Relaxed structures from a DFT study of these cases, among others:
- the added Al atom (originally bonded to 5 F) carrying 2 acac (the surface has 2 F fewer) on α-AlF3(01-12) with one added AlF3 unit
- the reaction Al(acac)2* + F* → AlF(acac)2(g) at the added Al atom (originally bonded to 5 F) on α-AlF3(01-12) with one added AlF3 unit
- the etch reaction AlF3(s) + 2 Hacac(g) → AlF(acac)2(g) + 2 HF(g) of bulk AlF3 (R-3c)
- the reaction Al(acac)* + F* + Sn(acac)2(g) → Al(acac)2* + SnF(acac)(g) at the added Al atom (originally bonded to 5 F) on α-AlF3(01-12) with one added AlF3 unit
- the reaction Al* + 3 F* + 2 Sn(acac)2(g) → AlF(acac)2(g) + 2 SnF(acac)(g) at the added Al atom (originally bonded to 5 F) on α-AlF3(01-12) with one added AlF3 unit
- the reaction Al* + 3 F* + 2 Hacac(g) → AlF(acac)2(g) + 2 HF(g) at the added Al atom (originally bonded to 5 F) on α-AlF3(01-12) with one added AlF3 unit
- the reaction Al(acac)* + F* + Hacac(g) → Al(acac)2* + HF(g) at the added Al atom (originally bonded to 5 F) on α-AlF3(01-12) with one added AlF3 unit
- the reaction Al* + 3 F* → AlF3(g) at the added Al atom (originally bonded to 5 F) on α-AlF3(01-12) with one added AlF3 unit

They can include metastable forms and reference structures, such as a clean host or a free molecule. Learned potentials proposed many of the starting structures, and made any amorphous part.

A slab (Al49C10F145H14O4), relaxed in r2SCAN+rVV10 with the first 56 atoms held:
222
Lattice="13.872 0 0 0.5614 13.8607 0 0 0 32.5" pbc="T T F"
F 6.68 0.451 6
F 13.616 0.451 6.001
F 3.353 3.916 6
F 10.285 3.914 6.001
F 6.958 7.379 6.001
F 13.898 7.383 6
F 3.633 10.847 6
F 10.57 10.849 6.001
F 1.965 0.369 7.363
F 8.901 0.369 7.363
F 3.991 1.794 7.396
F 10.927 1.794 7.397
F 5.574 3.834 7.363
F 12.509 3.834 7.362
F 0.663 5.26 7.395
F 7.6 5.259 7.396
F 2.246 7.3 7.363
F 9.181 7.299 7.362
F 4.272 8.725 7.396
F 11.207 8.725 7.395
F 5.854 10.765 7.363
F 12.791 10.765 7.363
F 0.944 12.19 7.396
F 7.88 12.19 7.396
Al 0.153 0.141 7.579
Al 7.089 0.141 7.579
Al 3.762 3.606 7.579
Al 10.697 3.606 7.58
Al 0.434 7.072 7.579
Al 7.37 7.071 7.579
Al 4.042 10.536 7.579
Al 10.978 10.537 7.579
Al 3.605 0.18 7.966
Al 10.541 0.18 7.967
Al 0.277 3.646 7.966
Al 7.214 3.645 7.967
Al 3.886 7.111 7.966
Al 10.822 7.111 7.965
Al 0.559 10.576 7.966
Al 7.494 10.576 7.966
F 6.93 1.913 8.076
F 13.866 1.913 8.076
F 2.002 3.298 8.083
F 8.938 3.297 8.086
F 3.603 5.378 8.076
F 10.539 5.378 8.075
F 5.611 6.763 8.085
F 12.546 6.763 8.082
F 7.211 8.843 8.075
F 14.147 8.843 8.077
F 2.283 10.227 8.084
F 9.219 10.228 8.083
F 3.883 12.308 8.076
F 10.819 12.308 8.077
F 5.891 13.693 8.084
F 12.827 13.693 8.084
F 11.084 3.339 9.417
F 4.123 3.356 9.447
F 0.812 6.808 9.424
F 7.751 6.8 9.417
F 4.416 10.261 9.419
F 11.362 10.264 9.419
F 1.097 13.731 9.414
F 8.005 13.756 9.475
F 3.305 0.613 9.609
F 10.234 0.609 9.613
F 6.906 4.049 9.619
F 13.843 4.083 9.612
F 3.568 7.526 9.618
F 10.508 7.541 9.613
F 7.176 10.993 9.614
F 14.114 11.004 9.615
F 12.401 0.605 10.867
F 0.667 2.023 10.867
F 2.129 4.07 10.919
F 9.072 4.065 10.855
F 4.271 5.483 10.922
F 11.214 5.489 10.874
F 5.733 7.529 10.871
F 12.673 7.537 10.878
F 7.881 8.938 10.868
F 0.945 8.953 10.882
F 2.406 10.998 10.882
F 9.347 10.983 10.868
F 4.551 12.401 10.852
F 11.512 12.408 10.867
F 5.468 0.592 10.967
F 7.615 2 10.951
Al 0.275 0.283 11.122
Al 10.813 3.744 11.129
Al 0.552 7.212 11.137
Al 7.485 7.2 11.13
Al 4.161 10.67 11.133
Al 11.097 10.677 11.129
Al 3.886 3.737 11.194
Al 3.744 0.272 11.324
Al 7.224 0.266 11.259
Al 10.687 0.28 11.342
Al 0.412 3.754 11.342
Al 10.958 7.214 11.346
Al 0.693 10.682 11.347
Al 7.631 10.665 11.345
Al 7.359 3.735 11.355
Al 4.022 7.212 11.356
F 3.48 2.023 11.612
F 10.437 2.045 11.612
F 5.61 3.408 11.611
F 12.53 3.428 11.597
F 7.103 5.507 11.599
F 14.03 5.519 11.616
F 2.264 6.898 11.622
F 9.207 6.89 11.612
F 3.764 8.979 11.608
F 10.714 8.978 11.616
F 5.872 10.341 11.611
F 12.813 10.355 11.617
F 7.384 12.406 11.635
F 14.316 12.446 11.615
F 2.546 13.81 11.586
F 9.523 13.781 11.619
F 13.868 0.76 12.864
F 3.607 4.171 12.928
F 10.523 4.23 12.865
F 7.175 7.668 12.865
F 14.115 7.686 12.879
F 3.845 11.131 12.882
F 10.781 11.15 12.867
F 7.001 0.639 13.015
F 4.626 13.757 13.032
F 11.121 0.002 13.051
F 0.744 3.478 13.066
F 7.814 3.512 13.051
F 4.41 6.998 13.08
F 11.354 6.951 13.07
F 1.082 10.405 13.072
F 8.024 10.353 13.06
F 4.252 2.07 14.214
F 5.769 4.156 14.294
F 9.122 0.663 14.404
F 11.238 2.165 14.358
F 0.924 5.626 14.434
F 7.915 5.625 14.408
F 9.338 7.596 14.416
F 11.489 9.09 14.413
F 5.991 11.046 14.395
F 12.94 11.045 14.417
F 1.229 12.543 14.387
F 8.178 12.47 14.396
Al 0.373 0.418 14.507
F 2.125 0.624 14.511
Al 10.909 3.894 14.512
F 12.658 4.127 14.492
Al 7.591 7.342 14.507
Al 0.65 7.364 14.523
F 2.388 7.599 14.466
F 4.534 9.088 14.507
Al 4.257 10.829 14.531
Al 11.192 10.829 14.508
Al 4.051 3.829 14.631
Al 3.924 0.393 14.778
Al 7.395 0.359 14.833
Al 10.835 0.429 14.867
Al 0.564 3.866 14.891
Al 7.478 3.866 14.872
Al 4.162 7.308 14.925
Al 11.092 7.344 14.902
Al 0.827 10.808 14.898
Al 7.761 10.787 14.88
F 5.628 0.047 15.039
F 2.316 3.513 15.004
F 12.633 0.071 15.075
F 0.227 2.053 15.138
F 7.135 2.12 15.052
F 9.305 3.553 15.109
F 3.819 5.548 15.07
F 10.779 5.547 15.122
F 5.969 7.014 15.101
F 12.896 7.041 15.108
F 0.513 9.013 15.141
F 7.453 8.985 15.112
F 2.626 10.514 15.109
F 9.581 10.479 15.117
F 11.085 12.475 15.126
F 4.122 12.481 15.182
F 4.422 3.377 16.323
F 3.689 0.961 16.433
F 10.679 0.89 16.473
F 0.34 4.239 16.513
F 7.208 4.31 16.462
F 3.895 7.661 16.544
F 10.818 7.756 16.496
F 7.427 11.115 16.488
F 0.548 11.245 16.486
O 7.676 0.124 16.599
H 9.598 11.834 17.125
Al 4.134 2.289 17.675
C 8.554 13.565 17.748
H 10.616 13.133 17.763
C 9.676 12.592 17.897
O 5.563 1.34 18.039
H 13.704 2.42 18.084
O 2.453 2.075 18.262
O 4.447 3.698 18.798
H 4.183 6.453 18.752
C 7.361 0.138 18.934
C 1.714 2.954 18.865
H 9.664 12.114 18.873
C 6.227 0.916 19.058
C 0.296 2.554 19.062
C 3.558 4.512 19.238
C 2.201 4.177 19.306
H 0.264 1.591 19.577
H 13.606 3.297 19.621
H 1.507 4.889 19.728
C 4.045 5.852 19.659
H 8.353 13.634 19.855
H 5.018 5.765 20.14
H 3.336 6.367 20.304
C 5.701 1.265 20.415
H 4.651 0.972 20.493
H 5.741 2.35 20.539
H 6.267 0.787 21.211

A slab (Al49C10F145H14O4), relaxed in r2SCAN+rVV10 with the first 56 atoms held:
222
Lattice="13.872 0 0 0.5614 13.8607 0 0 0 32.5" pbc="T T F"
F 6.68 0.451 6
F 13.616 0.451 6.001
F 3.353 3.916 6
F 10.285 3.914 6.001
F 6.958 7.379 6.001
F 13.898 7.383 6
F 3.633 10.847 6
F 10.57 10.849 6.001
F 1.965 0.369 7.363
F 8.901 0.369 7.363
F 3.991 1.794 7.396
F 10.927 1.794 7.397
F 5.574 3.834 7.363
F 12.509 3.834 7.362
F 0.663 5.26 7.395
F 7.6 5.259 7.396
F 2.246 7.3 7.363
F 9.181 7.299 7.362
F 4.272 8.725 7.396
F 11.207 8.725 7.395
F 5.854 10.765 7.363
F 12.791 10.765 7.363
F 0.944 12.19 7.396
F 7.88 12.19 7.396
Al 0.153 0.141 7.579
Al 7.089 0.141 7.579
Al 3.762 3.606 7.579
Al 10.697 3.606 7.58
Al 0.434 7.072 7.579
Al 7.37 7.071 7.579
Al 4.042 10.536 7.579
Al 10.978 10.537 7.579
Al 3.605 0.18 7.966
Al 10.541 0.18 7.967
Al 0.277 3.646 7.966
Al 7.214 3.645 7.967
Al 3.886 7.111 7.966
Al 10.822 7.111 7.965
Al 0.559 10.576 7.966
Al 7.494 10.576 7.966
F 6.93 1.913 8.076
F 13.866 1.913 8.076
F 2.002 3.298 8.083
F 8.938 3.297 8.086
F 3.603 5.378 8.076
F 10.539 5.378 8.075
F 5.611 6.763 8.085
F 12.546 6.763 8.082
F 7.211 8.843 8.075
F 14.147 8.843 8.077
F 2.283 10.227 8.084
F 9.219 10.228 8.083
F 3.883 12.308 8.076
F 10.819 12.308 8.077
F 5.891 13.693 8.084
F 12.827 13.693 8.084
F 11.086 3.339 9.417
F 0.811 6.808 9.424
F 7.751 6.801 9.417
F 4.415 10.259 9.418
F 11.361 10.264 9.42
F 1.099 13.73 9.413
F 4.121 3.357 9.454
F 8.008 13.756 9.47
F 3.296 0.618 9.604
F 10.23 0.61 9.612
F 6.908 4.05 9.619
F 13.851 4.08 9.615
F 3.568 7.525 9.618
F 10.508 7.541 9.613
F 7.177 10.992 9.615
F 14.114 11.002 9.616
F 4.548 12.402 10.84
F 5.466 0.594 10.944
F 12.4 0.604 10.859
F 0.67 2.023 10.871
F 2.132 4.069 10.936
F 9.075 4.067 10.856
F 4.272 5.482 10.925
F 11.216 5.489 10.874
F 5.733 7.531 10.869
F 12.672 7.537 10.877
F 7.881 8.939 10.869
F 0.943 8.952 10.888
F 2.404 10.996 10.883
F 9.346 10.985 10.873
F 11.508 12.408 10.865
F 7.618 2.002 10.95
Al 0.274 0.282 11.119
Al 10.816 3.744 11.129
Al 0.551 7.211 11.138
Al 7.485 7.202 11.13
Al 4.16 10.67 11.131
Al 11.096 10.677 11.131
Al 7.22 0.269 11.249
Al 3.89 3.738 11.208
Al 3.744 0.273 11.311
Al 10.684 0.28 11.338
Al 0.415 3.753 11.35
Al 10.958 7.215 11.345
Al 0.692 10.681 11.349
Al 7.63 10.666 11.349
Al 7.362 3.738 11.356
Al 4.022 7.211 11.355
F 3.484 2.021 11.616
F 10.439 2.045 11.612
F 5.615 3.407 11.616
F 12.533 3.426 11.599
F 7.104 5.509 11.598
F 14.03 5.518 11.619
F 2.263 6.898 11.62
F 9.207 6.891 11.611
F 3.764 8.979 11.609
F 10.714 8.979 11.616
F 5.87 10.345 11.612
F 12.813 10.357 11.619
F 7.38 12.411 11.629
F 14.317 12.446 11.616
F 2.547 13.811 11.589
F 9.517 13.786 11.62
F 13.855 0.759 12.858
F 3.621 4.167 12.948
F 10.53 4.23 12.866
F 7.174 7.668 12.865
F 14.107 7.679 12.88
F 3.845 11.146 12.876
F 10.787 11.151 12.87
F 6.971 0.651 13.004
F 4.649 13.752 13.015
F 11.687 13.858 13.044
F 0.745 3.48 13.078
F 7.821 3.523 13.052
F 4.416 6.984 13.073
F 11.353 6.953 13.069
F 8.019 10.35 13.062
F 1.076 10.407 13.078
F 4.245 2.068 14.212
F 5.782 4.164 14.309
F 9.116 0.662 14.36
F 11.238 2.163 14.351
F 7.915 5.633 14.426
F 2.386 7.594 14.424
F 9.337 7.601 14.414
F 4.534 9.09 14.449
F 11.482 9.092 14.417
F 12.938 11.041 14.445
F 5.989 11.051 14.418
F 1.221 12.541 14.396
F 8.142 12.475 14.351
Al 0.362 0.414 14.497
F 2.12 0.617 14.472
Al 10.916 3.893 14.513
F 12.663 4.12 14.509
F 0.922 5.621 14.467
Al 0.651 7.361 14.522
Al 7.588 7.354 14.51
Al 4.258 10.826 14.521
Al 11.187 10.83 14.514
Al 3.915 0.391 14.743
Al 4.062 3.833 14.666
Al 7.387 0.365 14.803
Al 10.823 0.43 14.853
Al 0.57 3.857 14.911
Al 7.487 3.873 14.877
Al 4.158 7.317 14.911
Al 11.089 7.345 14.9
Al 0.83 10.802 14.908
Al 7.767 10.8 14.891
F 7.152 2.126 15.046
F 2.322 3.512 15.024
F 5.615 0.079 15.073
F 12.623 0.076 15.074
F 0.24 2.042 15.142
F 9.313 3.555 15.112
F 10.782 5.548 15.118
F 3.827 5.557 15.087
F 5.966 7.027 15.102
F 12.894 7.047 15.107
F 0.523 9.008 15.15
F 7.456 8.993 15.116
F 2.632 10.514 15.108
F 9.579 10.495 15.123
F 11.077 12.479 15.126
F 4.116 12.491 15.165
F 4.468 3.344 16.323
F 3.615 0.964 16.42
O 7.761 0.013 16.52
F 10.639 0.88 16.459
F 0.332 4.208 16.537
F 7.248 4.305 16.483
F 3.865 7.735 16.504
F 10.816 7.747 16.498
F 7.446 11.118 16.503
F 0.571 11.24 16.5
H 10.498 12.669 17.454
Al 4.214 2.133 17.646
C 8.25 0.077 17.684
O 5.933 1.828 17.736
H 9.036 11.895 18.062
C 9.656 12.793 18.131
O 3.152 3.387 18.37
C 8.001 1.138 18.579
C 6.914 1.989 18.556
H 0.858 4.703 18.625
O 3.754 0.917 18.944
H 6.751 4.042 18.941
H 10.02 12.922 19.147
C 2.253 3.294 19.29
H 8.681 1.233 19.414
C 6.794 3.118 19.525
C 1.456 4.524 19.523
H 2.129 5.377 19.63
C 2.807 0.976 19.804
H 2.781 12.811 19.907
C 2.033 2.12 20.008
H 5.86 3.034 20.09
H 7.631 3.167 20.216
H 0.806 4.44 20.39
C 3.129 13.591 20.589
H 1.254 2.102 20.755
H 4.072 13.241 21.011
H 2.394 13.733 21.377

A slab (Al49C10F145H14O4), relaxed in r2SCAN+rVV10 with the first 56 atoms held:
222
Lattice="13.872 0 0 0.5614 13.8607 0 0 0 32.5" pbc="T T F"
F 6.68 0.451 6
F 13.616 0.451 6.001
F 3.353 3.916 6
F 10.285 3.914 6.001
F 6.958 7.379 6.001
F 13.898 7.383 6
F 3.633 10.847 6
F 10.57 10.849 6.001
F 1.965 0.369 7.363
F 8.901 0.369 7.363
F 3.991 1.794 7.396
F 10.927 1.794 7.397
F 5.574 3.834 7.363
F 12.509 3.834 7.362
F 0.663 5.26 7.395
F 7.6 5.259 7.396
F 2.246 7.3 7.363
F 9.181 7.299 7.362
F 4.272 8.725 7.396
F 11.207 8.725 7.395
F 5.854 10.765 7.363
F 12.791 10.765 7.363
F 0.944 12.19 7.396
F 7.88 12.19 7.396
Al 0.153 0.141 7.579
Al 7.089 0.141 7.579
Al 3.762 3.606 7.579
Al 10.697 3.606 7.58
Al 0.434 7.072 7.579
Al 7.37 7.071 7.579
Al 4.042 10.536 7.579
Al 10.978 10.537 7.579
Al 3.605 0.18 7.966
Al 10.541 0.18 7.967
Al 0.277 3.646 7.966
Al 7.214 3.645 7.967
Al 3.886 7.111 7.966
Al 10.822 7.111 7.965
Al 0.559 10.576 7.966
Al 7.494 10.576 7.966
F 6.93 1.913 8.076
F 13.866 1.913 8.076
F 2.002 3.298 8.083
F 8.938 3.297 8.086
F 3.603 5.378 8.076
F 10.539 5.378 8.075
F 5.611 6.763 8.085
F 12.546 6.763 8.082
F 7.211 8.843 8.075
F 14.147 8.843 8.077
F 2.283 10.227 8.084
F 9.219 10.228 8.083
F 3.883 12.308 8.076
F 10.819 12.308 8.077
F 5.891 13.693 8.084
F 12.827 13.693 8.084
F 11.079 3.337 9.416
F 0.811 6.809 9.423
F 7.749 6.807 9.422
F 4.421 10.261 9.419
F 11.358 10.27 9.423
F 1.091 13.731 9.421
F 8.031 13.731 9.426
F 4.116 3.36 9.466
F 3.288 0.607 9.608
F 10.232 0.603 9.617
F 6.905 4.066 9.615
F 13.853 4.079 9.613
F 3.576 7.517 9.622
F 10.507 7.54 9.613
F 7.18 10.999 9.614
F 14.116 11.004 9.615
F 5.463 0.585 10.885
F 12.396 0.6 10.886
F 0.666 2.015 10.87
F 7.62 2.006 10.883
F 9.069 4.065 10.859
F 4.275 5.475 10.945
F 11.21 5.487 10.875
F 5.736 7.528 10.879
F 12.67 7.537 10.875
F 7.885 8.947 10.879
F 0.946 8.953 10.878
F 2.41 10.996 10.88
F 9.348 10.992 10.878
F 4.555 12.4 10.851
F 11.499 12.412 10.883
F 2.136 4.065 10.952
Al 0.277 0.28 11.135
Al 7.217 0.274 11.147
Al 10.813 3.744 11.129
Al 0.551 7.211 11.139
Al 7.486 7.204 11.138
Al 4.162 10.666 11.133
Al 11.1 10.674 11.138
Al 3.89 3.734 11.238
Al 3.744 0.268 11.324
Al 0.413 3.75 11.345
Al 7.357 3.741 11.349
Al 10.959 7.213 11.348
Al 0.697 10.679 11.349
Al 7.633 10.673 11.346
Al 10.683 0.282 11.351
Al 4.023 7.204 11.365
F 3.494 2.01 11.627
F 10.429 2.043 11.615
F 5.623 3.391 11.61
F 12.526 3.422 11.586
F 7.107 5.508 11.61
F 14.025 5.517 11.609
F 2.262 6.899 11.621
F 9.207 6.892 11.613
F 3.772 8.976 11.609
F 10.711 8.978 11.618
F 5.88 10.351 11.614
F 12.816 10.355 11.617
F 7.388 12.432 11.616
F 14.317 12.442 11.615
F 2.552 13.804 11.603
F 9.497 13.805 11.616
F 6.926 0.717 12.891
F 13.86 0.742 12.878
F 10.509 4.212 12.864
F 7.184 7.684 12.873
F 14.108 7.698 12.871
F 3.862 11.137 12.876
F 10.791 11.145 12.877
F 3.658 4.135 12.984
F 4.684 13.768 13.033
F 11.077 0.007 13.075
F 0.738 3.454 13.054
F 7.784 3.477 13.052
F 11.35 6.942 13.071
F 4.415 6.975 13.082
F 1.089 10.412 13.072
F 8.023 10.401 13.07
F 4.267 2.045 14.275
F 9.079 0.639 14.448
F 11.214 2.143 14.419
F 5.768 4.109 14.386
F 12.646 4.112 14.415
F 0.919 5.625 14.354
F 7.901 5.62 14.379
F 2.392 7.588 14.449
F 9.339 7.584 14.425
F 4.554 9.078 14.435
F 11.492 9.081 14.412
F 6.014 11.041 14.439
F 12.947 11.044 14.427
F 1.228 12.546 14.414
F 8.176 12.532 14.416
Al 0.378 0.426 14.53
F 2.128 0.624 14.484
Al 10.91 3.886 14.511
Al 7.594 7.343 14.517
Al 0.654 7.355 14.514
Al 4.269 10.805 14.522
Al 11.206 10.815 14.52
Al 7.335 0.419 14.555
Al 3.916 0.378 14.803
Al 4.037 3.801 14.76
Al 10.838 0.4 14.911
Al 0.552 3.879 14.873
Al 7.481 3.881 14.893
Al 4.163 7.303 14.926
Al 11.1 7.331 14.911
Al 0.84 10.8 14.908
Al 7.781 10.786 14.901
F 2.284 3.524 14.988
F 5.688 0.056 15.074
F 12.628 0.072 15.098
F 0.211 2.065 15.134
F 7.174 2.08 15.081
F 9.298 3.542 15.084
F 10.782 5.533 15.131
F 3.833 5.55 15.113
F 5.978 7.019 15.107
F 12.901 7.033 15.105
F 0.519 9.006 15.129
F 7.467 8.995 15.129
F 2.641 10.5 15.103
F 9.581 10.484 15.1
F 4.145 12.462 15.146
F 11.073 12.457 15.143
F 4.31 3.317 16.429
F 0.254 4.355 16.448
F 3.683 0.8 16.462
F 10.597 0.807 16.513
F 7.294 4.32 16.486
F 3.901 7.762 16.51
F 10.818 7.755 16.497
F 0.563 11.222 16.497
F 7.513 11.203 16.499
H 8.31 13.379 16.77
H 8.187 1.251 17.153
C 7.751 0.326 17.521
O 5.8 1.643 17.675
Al 4.013 2.1 17.843
O 2.177 2.332 17.779
H 13.548 2.255 17.756
C 6.349 0.542 18.012
H 8.964 13.786 18.298
C 13.899 2.608 18.722
C 1.482 2.942 18.663
C 6.292 13.412 18.773
O 4.287 3.458 19.026
H 13.302 3.459 19.044
H 6.838 12.502 18.977
O 3.736 0.755 19.099
C 5.016 13.582 19.311
H 13.769 1.803 19.452
C 2.026 3.839 19.588
C 3.394 4.086 19.695
H 3.512 12.143 19.699
H 4.412 5.903 20.036
H 1.352 4.371 20.243
C 4.408 12.535 20.187
H 5.093 11.716 20.393
C 3.913 5.131 20.628
H 4.083 12.993 21.122
H 3.126 5.585 21.223
H 4.671 4.692 21.279

A slab (Al49C10F145H14O4), relaxed in r2SCAN+rVV10 with the first 56 atoms held:
222
Lattice="13.872 0 0 0.5614 13.8607 0 0 0 32.5" pbc="T T F"
F 6.68 0.451 6
F 13.616 0.451 6.001
F 3.353 3.916 6
F 10.285 3.914 6.001
F 6.958 7.379 6.001
F 13.898 7.383 6
F 3.633 10.847 6
F 10.57 10.849 6.001
F 1.965 0.369 7.363
F 8.901 0.369 7.363
F 3.991 1.794 7.396
F 10.927 1.794 7.397
F 5.574 3.834 7.363
F 12.509 3.834 7.362
F 0.663 5.26 7.395
F 7.6 5.259 7.396
F 2.246 7.3 7.363
F 9.181 7.299 7.362
F 4.272 8.725 7.396
F 11.207 8.725 7.395
F 5.854 10.765 7.363
F 12.791 10.765 7.363
F 0.944 12.19 7.396
F 7.88 12.19 7.396
Al 0.153 0.141 7.579
Al 7.089 0.141 7.579
Al 3.762 3.606 7.579
Al 10.697 3.606 7.58
Al 0.434 7.072 7.579
Al 7.37 7.071 7.579
Al 4.042 10.536 7.579
Al 10.978 10.537 7.579
Al 3.605 0.18 7.966
Al 10.541 0.18 7.967
Al 0.277 3.646 7.966
Al 7.214 3.645 7.967
Al 3.886 7.111 7.966
Al 10.822 7.111 7.965
Al 0.559 10.576 7.966
Al 7.494 10.576 7.966
F 6.93 1.913 8.076
F 13.866 1.913 8.076
F 2.002 3.298 8.083
F 8.938 3.297 8.086
F 3.603 5.378 8.076
F 10.539 5.378 8.075
F 5.611 6.763 8.085
F 12.546 6.763 8.082
F 7.211 8.843 8.075
F 14.147 8.843 8.077
F 2.283 10.227 8.084
F 9.219 10.228 8.083
F 3.883 12.308 8.076
F 10.819 12.308 8.077
F 5.891 13.693 8.084
F 12.827 13.693 8.084
F 11.078 3.336 9.415
F 0.811 6.808 9.423
F 7.749 6.807 9.424
F 4.421 10.262 9.42
F 11.357 10.27 9.425
F 1.091 13.729 9.419
F 8.033 13.729 9.422
F 4.117 3.361 9.468
F 3.288 0.606 9.609
F 10.232 0.602 9.617
F 6.903 4.068 9.614
F 13.852 4.081 9.612
F 3.578 7.516 9.623
F 10.507 7.539 9.614
F 7.183 10.998 9.616
F 14.116 11.005 9.614
F 5.463 0.586 10.882
F 12.395 0.598 10.89
F 0.666 2.015 10.861
F 7.62 2.007 10.876
F 9.067 4.063 10.856
F 11.21 5.485 10.876
F 5.737 7.528 10.884
F 12.67 7.535 10.875
F 7.885 8.946 10.885
F 0.946 8.952 10.873
F 2.411 10.997 10.879
F 9.349 10.993 10.882
F 4.556 12.401 10.854
F 11.498 12.412 10.887
F 2.137 4.066 10.951
F 4.276 5.475 10.95
Al 0.278 0.279 11.132
Al 7.217 0.274 11.138
Al 10.812 3.743 11.127
Al 0.551 7.211 11.139
Al 7.487 7.204 11.141
Al 4.163 10.667 11.135
Al 11.1 10.672 11.14
Al 3.889 3.735 11.242
Al 3.744 0.269 11.327
Al 0.413 3.749 11.342
Al 7.356 3.741 11.348
Al 10.959 7.212 11.349
Al 0.698 10.678 11.347
Al 10.682 0.281 11.352
Al 4.023 7.205 11.367
Al 7.634 10.673 11.351
F 3.494 2.011 11.629
F 10.428 2.042 11.614
F 5.623 3.391 11.613
F 12.525 3.421 11.584
F 7.108 5.507 11.613
F 14.025 5.516 11.61
F 2.263 6.899 11.622
F 9.208 6.89 11.613
F 3.772 8.977 11.609
F 10.712 8.976 11.619
F 5.88 10.352 11.614
F 12.816 10.354 11.615
F 7.388 12.435 11.615
F 14.318 12.441 11.615
F 2.552 13.804 11.602
F 9.495 13.807 11.615
F 6.93 0.73 12.878
F 13.868 0.749 12.873
F 10.496 4.209 12.859
F 7.188 7.676 12.879
F 14.108 7.7 12.87
F 3.863 11.14 12.878
F 10.793 11.14 12.881
F 0.749 3.444 13.047
F 3.658 4.131 12.992
F 4.68 13.776 13.038
F 11.062 0.008 13.079
F 7.779 3.479 13.056
F 11.348 6.942 13.072
F 4.416 6.977 13.084
F 1.092 10.405 13.067
F 8.024 10.405 13.074
F 4.264 2.049 14.293
F 0.922 5.625 14.341
F 11.209 2.137 14.419
F 5.766 4.101 14.409
F 12.643 4.102 14.364
F 7.893 5.616 14.416
F 2.391 7.59 14.446
F 9.339 7.575 14.432
F 4.556 9.08 14.434
F 11.489 9.075 14.426
F 6.015 11.044 14.431
F 12.949 11.037 14.418
F 1.237 12.542 14.391
F 8.183 12.537 14.413
Al 0.385 0.42 14.52
Al 7.326 0.415 14.533
F 2.134 0.622 14.512
F 9.075 0.629 14.502
Al 10.912 3.88 14.501
Al 7.593 7.348 14.527
Al 0.655 7.354 14.511
Al 4.272 10.807 14.524
Al 11.207 10.81 14.525
Al 3.926 0.378 14.819
Al 4.026 3.804 14.774
Al 10.847 0.391 14.919
Al 0.542 3.88 14.861
Al 7.48 3.87 14.898
Al 4.161 7.309 14.928
Al 11.103 7.323 14.914
Al 0.842 10.798 14.901
Al 7.781 10.795 14.911
F 2.272 3.527 14.998
F 5.693 0.047 15.06
F 12.638 0.059 15.081
F 0.211 2.058 15.135
F 7.185 2.065 15.089
F 9.299 3.541 15.086
F 10.791 5.522 15.127
F 3.831 5.555 15.113
F 5.976 7.024 15.112
F 12.903 7.029 15.1
F 0.52 9.005 15.129
F 7.47 8.999 15.135
F 2.642 10.5 15.1
F 9.581 10.486 15.104
F 11.084 12.452 15.149
F 4.147 12.464 15.153
F 0.192 4.365 16.419
F 3.713 0.813 16.479
F 10.659 0.804 16.526
F 4.283 3.336 16.451
F 7.295 4.264 16.507
F 10.819 7.73 16.504
F 3.898 7.768 16.51
F 0.564 11.236 16.485
F 7.504 11.224 16.498
H 8.65 1.824 17.298
O 5.883 1.635 17.602
H 7.985 0.249 17.769
H 13.458 2.192 17.75
Al 4.108 2.083 17.857
O 2.288 2.408 17.928
C 8.148 1.278 18.1
C 6.842 1.933 18.394
C 13.926 2.473 18.696
H 13.966 3.561 18.695
C 1.44 1.923 18.756
H 8.822 1.276 18.954
O 4.004 0.699 19.089
O 4.476 3.403 19.073
C 6.736 2.846 19.445
H 13.312 2.106 19.515
C 1.738 0.915 19.679
C 5.582 3.59 19.687
C 3 0.332 19.785
H 7.619 3.056 20.029
H 5.386 5.635 20.165
H 4.119 12.188 20.176
H 0.946 0.555 20.318
C 5.579 4.696 20.69
C 3.81 13.071 20.74
H 6.52 4.772 21.23
H 2.934 12.829 21.336
H 4.756 4.551 21.391
H 4.644 13.334 21.393
